Relaxed surfaces of SrCoB (P4/nmm)

Miller indices refer to the conventional cell with roughly a = 3.6 Å, c = 8.8 Å. A slab's termination, or an adsorbate's site, needn't be the most stable one. Unless it was free, the lattice is the bulk crystal's, which may come from another functional.

A (001) slab with H added as an adsorbate (B4Co4HSr4), relaxed in RPBE with the first 8 atoms held:
13
Lattice="3.6277 3.6277 0 -3.6277 3.6277 0 0 0 20.5273" pbc="T T F"
Sr 0.907 0.907 6.465
Sr 0.907 4.535 6.465
B -0.907 2.721 8.16
B 2.721 2.721 8.16
Co -0.907 0.907 9.014
Co -2.721 2.721 9.014
Co 0.907 2.721 9.014
Co -0.907 4.535 9.014
B 0.907 0.907 9.736
B 0.906 4.534 9.932
Sr -0.907 2.72 11.574
Sr 2.719 2.719 11.574
H 0.906 0.906 12.544

A (001) slab with H added as an adsorbate (B4Co4HSr4), relaxed in RPBE with the first 8 atoms held:
13
Lattice="3.6277 3.6277 0 -3.6277 3.6277 0 0 0 20.5273" pbc="T T F"
Sr 0.907 0.907 6.465
Sr 0.907 4.535 6.465
B -0.907 2.721 8.16
B 2.721 2.721 8.16
Co -0.907 0.907 9.014
Co -2.721 2.721 9.014
Co 0.907 2.721 9.014
Co -0.907 4.535 9.014
B 0.907 4.535 9.841
B 0.907 0.907 9.95
H 0.907 0.907 11.374
Sr -0.907 2.721 11.516
Sr 2.721 2.721 11.516
